Relaxed crystal structures

Mg2GaB2 (P63/mmc), relaxed in r2SCAN:
{"group": "P6_3/mmc", "cell": {"a": 3.11, "c": 15.829}, "sites": [["Mg", "4f", "1/3", "2/3", 0.645], ["Ga", "2a", 0, 0, 0], ["B", "2b", 0, 0, 0.25], ["B", "2c", "1/3", "2/3", 0.25]]}

Mg3B2 (P63/mmc), relaxed in r2SCAN:
{"group": "P6_3/mmc", "cell": {"a": 3.139, "c": 16.998}, "sites": [["Mg", "4e", 0, 0, 0.0968], ["Mg", "2c", "1/3", "2/3", 0.25], ["B", "4f", "1/3", "2/3", 0.0008]]}

Mg2PdB2 (P63/mmc), relaxed in r2SCAN:
{"group": "P6_3/mmc", "cell": {"a": 3.07, "c": 15.064}, "sites": [["Mg", "4f", "1/3", "2/3", 0.6364], ["Pd", "2a", 0, 0, 0], ["B", "2b", 0, 0, 0.25], ["B", "2c", "1/3", "2/3", 0.25]]}

AlB (P63/mmc), relaxed in r2SCANh:
{"group": "P6_3/mmc", "cell": {"a": 2.974, "c": 11.057}, "sites": [["Al", "4f", "1/3", "2/3", 0.5989], ["B", "2b", 0, 0, 0.25], ["B", "2c", "1/3", "2/3", 0.25]]}

AlB (P63/mmc), relaxed in r2SCAN:
{"group": "P6_3/mmc", "cell": {"a": 2.99, "c": 10.888}, "sites": [["Al", "4f", "1/3", "2/3", 0.5983], ["B", "2b", 0, 0, 0.25], ["B", "2c", "1/3", "2/3", 0.25]]}
